Relaxed surfaces of YZr3N4 (Pm-3m)

Miller indices refer to the conventional cell with roughly a = 4.6 Å. A slab's termination, or an adsorbate's site, needn't be the most stable one. Unless it was free, the lattice is the bulk crystal's, which may come from another functional.

A (100) slab with N2YZr beyond the crystal's formula (N10Y3Zr7), relaxed in r2SCAN:
20
Lattice="4.6527 0 0 0 4.6527 0 0 0 24.6053" pbc="T T F"
Y 0 0 7.542
N 2.326 0 7.688
N 0 2.326 7.688
Zr 2.326 2.326 7.845
N 0 0 9.898
Zr 2.326 0 9.964
Zr 0 2.326 9.964
N 2.326 2.326 10.01
Y 0 0 12.303
N 2.326 0 12.303
N 0 2.326 12.303
Zr 2.326 2.326 12.303
Zr 2.326 0 14.641
Zr 0 2.326 14.641
N 2.326 2.326 14.596
N 0 0 14.707
Zr 2.326 2.326 16.76
N 2.326 0 16.917
N 0 2.326 16.917
Y 0 0 17.063

A (100) slab with N2Y2Zr2 beyond the crystal's formula (N18Y6Zr14), relaxed in r2SCAN:
38
Lattice="6.5798 0 0 0 6.5798 0 0 0 24.6053" pbc="T T F"
Y 6.544 0.036 7.536
Y 3.326 3.254 7.536
N 1.645 1.645 7.68
N 1.645 4.935 7.656
N 4.935 4.935 7.68
Zr 0.101 3.391 7.825
Zr 3.189 6.479 7.825
N 6.573 0.007 9.921
Zr 1.645 1.645 9.938
N 3.297 3.283 9.921
Zr 4.935 4.935 9.938
Zr 4.935 1.645 10.024
N 0.008 3.298 10.017
Zr 1.645 4.935 9.971
N 3.282 6.572 10.017
Y 0 0 12.303
Zr 3.29 0 12.303
N 1.645 1.645 12.303
N 4.935 1.645 12.28
Zr 0 3.29 12.303
Y 3.29 3.29 12.303
N 1.645 4.935 12.325
N 4.935 4.935 12.303
N 3.298 0.008 14.589
Zr 4.935 1.645 14.634
N 6.572 3.282 14.589
Zr 1.645 4.935 14.581
Zr 1.645 1.645 14.667
N 3.283 3.297 14.684
Zr 4.935 4.935 14.667
N 0.007 6.573 14.684
Zr 3.391 0.101 16.78
Zr 6.479 3.189 16.78
N 1.645 1.645 16.925
N 4.935 1.645 16.949
N 4.935 4.935 16.925
Y 3.254 3.326 17.069
Y 0.036 6.544 17.069
